Relaxed structures: C2/m CuNbO3(021) on P-3m1 PtS2(0001)

1 cell of CuNbO3(021) on 7 of PtS2(0001), with [100] along [5-4-10]; the film is strained by +3.7% and −1.1% in the plane and −1.1% along its normal. The learned potential PET-MAD placed the film on the substrate, for up to three pairs of terminations. DFT then relaxed up to 6 Å on each side of the interface, with the rest of the substrate held and the rest of the film rigid, and the same atoms of each slab alone.

The interface (28 Cu, 28 Nb, 84 O, 35 Pt and 70 S atoms), relaxed in r2SCAN+rVV10:
245
Lattice="-1.7781 9.2391 0 -7.1123 -6.1594 0 0 0 64" pbc="T T F"
S -7.116 -2.06 7.446
S -3.56 -2.06 7.446
S -5.338 1.02 7.446
S -1.782 1.02 7.446
S -7.116 4.1 7.446
S -3.56 4.1 7.446
S -1.782 7.179 7.446
Pt -5.338 -3.087 8.683
Pt -7.116 -0.008 8.683
Pt -3.56 -0.008 8.683
Pt -5.338 3.072 8.683
Pt -1.782 3.072 8.683
Pt -3.56 6.152 8.683
Pt -1.782 9.232 8.683
S -7.116 -4.111 9.896
S -5.338 -1.031 9.896
S -1.782 -1.031 9.896
S -7.116 2.048 9.896
S -3.56 2.048 9.896
S -5.338 5.128 9.896
S -1.782 5.128 9.896
S -7.112 -2.053 12.529
S -3.556 -2.053 12.529
S -5.334 1.027 12.529
S -1.778 1.027 12.529
S -7.112 4.106 12.529
S -3.556 4.106 12.529
S -1.778 7.186 12.529
Pt -5.334 -3.08 13.755
Pt -7.112 0 13.755
Pt -3.556 0 13.755
Pt 0 0 13.755
Pt -5.334 3.08 13.755
Pt -1.778 3.08 13.755
Pt -3.556 6.159 13.755
S -7.112 -4.106 14.98
S -5.334 -1.027 14.98
S -1.778 -1.027 14.98
S -7.112 2.053 14.98
S -3.556 2.053 14.98
S -5.334 5.133 14.98
S -1.778 5.133 14.98
S -7.112 -2.053 17.623
S -3.556 -2.053 17.623
S -5.334 1.027 17.623
S -1.778 1.027 17.623
S -7.112 4.106 17.623
S -3.556 4.106 17.623
S -1.778 7.186 17.623
Pt -5.334 -3.08 18.848
Pt -7.112 0 18.848
Pt -3.556 0 18.848
Pt 0 0 18.848
Pt -5.334 3.08 18.848
Pt -1.778 3.08 18.848
Pt -3.556 6.159 18.848
S -7.112 -4.106 20.073
S -5.334 -1.027 20.073
S -1.778 -1.027 20.073
S -7.112 2.053 20.073
S -3.556 2.053 20.073
S -5.334 5.133 20.073
S -1.778 5.133 20.073
S -7.112 -2.053 22.716
S -3.556 -2.053 22.716
S -5.334 1.027 22.716
S -1.778 1.027 22.716
S -7.112 4.106 22.716
S -3.556 4.106 22.716
S -1.778 7.186 22.716
Pt -5.334 -3.08 23.942
Pt -7.112 0 23.942
Pt -3.556 0 23.942
Pt 0 0 23.942
Pt -5.334 3.08 23.942
Pt -1.778 3.08 23.942
Pt -3.556 6.159 23.942
S -7.112 -4.106 25.167
S -5.334 -1.027 25.167
S -1.778 -1.027 25.167
S -7.112 2.053 25.167
S -3.556 2.053 25.167
S -5.334 5.133 25.167
S -1.778 5.133 25.167
S -7.135 -2.056 27.768
S -3.544 -2.066 27.822
S -5.317 1.04 27.811
S -1.771 0.989 27.825
S -7.12 4.073 27.831
S -3.573 4.12 27.833
S -1.796 7.18 27.846
Pt -5.358 -3.079 28.998
Pt -7.11 -0.007 29.007
Pt -3.563 -0.012 29.04
Pt -1.779 3.068 29.008
Pt -8.885 3.066 29.075
Pt -5.341 3.068 29.06
Pt -3.56 6.15 29.076
S -7.122 -4.092 30.245
S -1.732 5.098 30.236
S -5.353 -1.04 30.253
S -1.81 -1.024 30.317
S -7.09 2.019 30.29
S -3.543 2.025 30.278
S -5.408 5.162 30.266
O -3.625 4.305 32.19
O -1.888 6.963 32.445
Cu -1.818 -1.501 32.7
Cu -5.198 5.274 32.673
O -7.99 3.653 32.802
O -1.023 2.732 33.262
O -5.002 -3.077 33.351
O -3.351 -0.872 33.547
Nb -2.784 3.401 33.499
O -6.394 -0.571 33.609
Nb -6.468 -4.308 33.92
Nb -8.111 0.164 33.857
O -3.984 2.242 34.204
Nb -4.79 -1.376 34.489
O -2.256 4.997 34.578
Cu -5.364 3.294 34.742
O -7.986 1.539 35.025
Cu -3.889 5.801 35.029
O -0.548 0.853 35.32
O -6.859 4.174 35.344
O -6.124 -2.706 35.669
O -3.594 -2.557 35.69
O -4.949 -0.132 36.076
Cu -2.036 1.524 36.214
Nb -8.312 2.81 36.517
Cu -7.604 -2.152 36.566
Nb -4.723 -3.645 36.915
O -3.604 2.219 36.96
O -6.562 2.056 37.14
O -4.949 4.646 37.435
O -1.964 4.663 37.362
O -2.414 7.991 37.423
Nb -5.088 1.012 37.563
O -6.176 -4.875 37.666
Cu -2.152 -0.497 38.046
Nb -3.313 3.824 38.196
O -4.938 -2.454 38.342
Cu -0.651 1.923 38.415
O -6.269 -0.066 38.833
O -3.684 0.103 38.861
O -4.754 2.398 39.264
O -2.168 2.566 39.293
Cu -7.785 0.577 39.712
O -3.504 4.955 39.784
Nb -5.125 -1.324 39.929
Cu -6.285 2.996 40.08
Nb -3.334 1.434 40.505
O -2.26 7.374 40.46
O -3.451 -2.096 40.605
O -6.391 -2.223 40.836
O -7.774 3.688 40.825
O -1.825 0.486 41.051
O -4.794 0.251 41.198
Nb -3.722 6.193 41.151
Cu -7.882 -1.53 41.577
Nb -1.931 8.95 41.728
Cu -6.381 0.889 41.947
O -3.555 2.672 41.873
O -4.887 5.06 42.364
O -2.302 5.229 42.392
O -7.898 1.532 42.825
O -3.372 7.524 42.795
Cu -4.624 -3.536 43.243
O -0.344 0.841 43.316
Nb -3.742 3.801 43.461
Cu -3.124 -1.118 43.612
O -6.212 -2.899 43.992
Nb -1.951 6.56 44.037
O -2.069 3.029 44.137
O -4.614 -0.425 44.357
O -5.008 2.902 44.367
O -7.555 -0.547 44.583
Nb -0.561 2.079 44.683
O -3.412 5.377 44.73
Cu -6.499 3.595 45.109
Nb -5.883 -1.323 45.26
O -2.173 7.798 45.405
Cu -4.999 6.015 45.479
O -6.253 -5.044 45.924
O -1.726 0.947 45.896
O -7.324 -2.749 46.327
O -4.738 -2.581 46.357
O -6.074 -0.192 46.847
Cu -3.242 1.589 46.775
Nb -0.582 -0.312 46.993
Cu -1.742 4.008 47.144
O -4.829 2.227 47.523
Nb -5.903 -3.713 47.569
O -7.799 1.996 47.669
O -1.848 -1.211 47.899
O -3.231 4.7 47.889
O -6.172 4.578 48.115
Nb -6.291 1.046 48.215
O -0.251 1.264 48.261
Cu -3.339 -0.518 48.641
Nb -4.501 3.803 48.792
O -6.125 -2.475 48.937
Cu -1.838 1.902 49.011
O -7.456 -0.087 49.428
O -4.871 0.082 49.456
O -5.941 2.377 49.859
O -3.355 2.545 49.889
Cu -1.859 6.715 50.307
O -4.691 4.933 50.379
Nb -6.312 -1.345 50.525
Cu -7.472 2.975 50.675
Nb -4.521 1.413 51.101
O -3.447 7.352 51.055
O -4.638 -2.118 51.201
O -7.187 -5.517 51.361
O -7.637 -2.221 51.371
O -3.04 0.405 51.547
O -6.026 0.25 51.737
Nb -4.928 6.122 51.803
Cu -2.03 4.604 52.123
Nb -1.299 -0.371 52.224
Cu -7.558 0.932 52.569
O -4.683 2.561 52.612
O -6.058 5.008 52.951
O -3.517 5.143 53.029
O -2.775 -1.724 53.377
O -1.972 7.744 53.431
Cu -5.799 -3.415 53.64
O -1.719 0.882 53.713
Cu -4.296 -0.832 53.941
O -7.436 -2.578 54.125
Nb -4.855 3.802 54.157
O -5.752 0.158 54.452
Nb -3.179 6.735 54.823
Nb -1.573 2.261 54.865
O -3.294 2.99 55.113
O -6.335 3.303 55.054
Nb -6.875 -1.029 55.237
O -4.675 5.515 55.335
O -1.509 5.828 55.517
Cu -6.118 -5.195 55.674
Cu -4.486 -2.807 55.871
O -1.627 -1.252 55.964
O -0.623 1.66 56.265
O -5.935 -1.838 56.562

The strained slab of C2/m CuNbO3(021) alone (28 Cu, 28 Nb and 84 O atoms), relaxed in r2SCAN+rVV10:
140
Lattice="-1.7781 9.2391 0 -7.1123 -6.1594 0 0 0 38.4" pbc="T T F"
O -3.661 4.342 6.987
O -1.896 6.948 7.274
O -7.989 3.708 7.617
Cu -5.118 5.274 7.694
Cu -3.501 7.651 7.862
O -0.992 2.811 8.052
O -4.941 -3.065 8.213
Nb -2.75 3.502 8.304
O -6.334 -0.541 8.435
O -3.286 -0.863 8.461
Nb -6.459 -4.267 8.74
Nb -8.05 0.211 8.676
O -3.89 2.332 9.082
Nb -4.766 -1.355 9.361
O -2.19 5.057 9.424
Cu -5.309 3.347 9.618
O -7.929 1.594 9.83
Cu -3.807 5.886 9.924
O -0.527 0.892 10.14
O -6.84 4.202 10.187
O -6.095 -2.669 10.511
O -3.557 -2.532 10.58
O -4.936 -0.108 10.925
Cu -2.021 1.549 11.043
Nb -8.295 2.845 11.344
Cu -7.585 -2.127 11.405
Nb -4.697 -3.634 11.76
O -3.59 2.228 11.812
O -6.557 2.067 11.986
O -1.953 4.677 12.201
O -2.413 8.011 12.214
O -4.939 4.646 12.295
Nb -5.08 1.034 12.42
O -6.16 -4.865 12.513
Cu -2.136 -0.488 12.892
Nb -3.297 3.833 13.043
O -4.921 -2.445 13.188
Cu -0.635 1.932 13.262
O -6.253 -0.057 13.679
O -3.668 0.112 13.707
O -4.738 2.407 14.11
O -2.152 2.575 14.14
Cu -7.768 0.586 14.558
O -3.488 4.964 14.63
Nb -5.108 -1.315 14.776
Cu -6.269 3.005 14.927
O -2.244 7.383 15.306
Nb -3.317 1.443 15.352
O -3.435 -2.087 15.452
O -6.375 -2.215 15.682
O -7.758 3.697 15.672
O -1.808 0.495 15.898
O -4.778 0.26 16.044
Nb -3.706 6.202 15.998
Cu -7.865 -1.521 16.424
Nb -1.915 8.959 16.575
O -3.539 2.681 16.72
Cu -6.365 0.898 16.794
O -4.871 5.069 17.211
O -2.285 5.237 17.239
O -3.356 7.533 17.642
O -7.882 1.541 17.672
Cu -4.608 -3.527 18.09
O -0.328 0.85 18.162
Nb -3.726 3.811 18.308
Cu -3.108 -1.108 18.458
O -6.196 -2.89 18.838
Nb -1.935 6.569 18.884
O -2.053 3.038 18.984
O -4.597 -0.416 19.204
O -4.992 2.911 19.214
O -7.538 -0.539 19.429
Nb -0.545 2.088 19.53
O -3.396 5.386 19.576
Cu -6.483 3.604 19.956
Nb -5.867 -1.314 20.107
Cu -4.982 6.024 20.325
O -2.157 7.807 20.252
O -1.71 0.956 20.743
O -6.237 -5.035 20.771
O -7.307 -2.74 21.174
O -4.721 -2.572 21.203
Cu -3.225 1.598 21.622
O -6.057 -0.183 21.694
Nb -0.566 -0.303 21.839
Cu -1.726 4.017 21.99
Nb -5.887 -3.704 22.416
O -4.813 2.236 22.37
O -7.783 2.005 22.515
O -1.832 -1.202 22.746
O -3.215 4.709 22.735
O -6.156 4.587 22.961
O -7.347 -4.887 23.108
Nb -6.275 1.055 23.062
Cu -3.323 -0.509 23.488
Nb -4.484 3.812 23.638
O -6.108 -2.466 23.784
Cu -1.822 1.911 23.857
O -7.44 -0.078 24.274
O -4.855 0.091 24.302
O -5.925 2.386 24.705
O -3.339 2.554 24.735
O -4.675 4.942 25.226
Cu -1.843 6.724 25.153
Nb -6.295 -1.337 25.371
Cu -7.455 2.984 25.522
Nb -4.505 1.422 25.947
O -3.431 7.361 25.902
O -4.622 -2.109 26.047
O -7.171 -5.508 26.207
O -7.621 -2.212 26.218
O -3.024 0.414 26.394
O -6.009 0.259 26.583
Nb -4.912 6.131 26.649
Cu -2.013 4.613 26.97
Nb -1.282 -0.362 27.07
Cu -7.542 0.941 27.416
O -4.667 2.57 27.459
O -6.041 5.017 27.797
O -3.501 5.152 27.876
O -2.759 -1.715 28.224
O -1.956 7.753 28.278
Cu -5.783 -3.406 28.487
O -1.702 0.891 28.559
Cu -4.279 -0.823 28.788
O -7.42 -2.569 28.972
Nb -4.838 3.811 29.003
O -5.736 0.167 29.299
Nb -1.557 2.27 29.711
Nb -3.162 6.744 29.67
O -6.319 3.312 29.901
O -3.278 2.999 29.96
Nb -6.858 -1.02 30.083
O -4.659 5.524 30.182
O -1.493 5.837 30.364
Cu -6.102 -5.186 30.521
Cu -4.47 -2.798 30.718
O -1.611 -1.243 30.81
O -0.607 1.669 31.111
O -5.919 -1.829 31.409
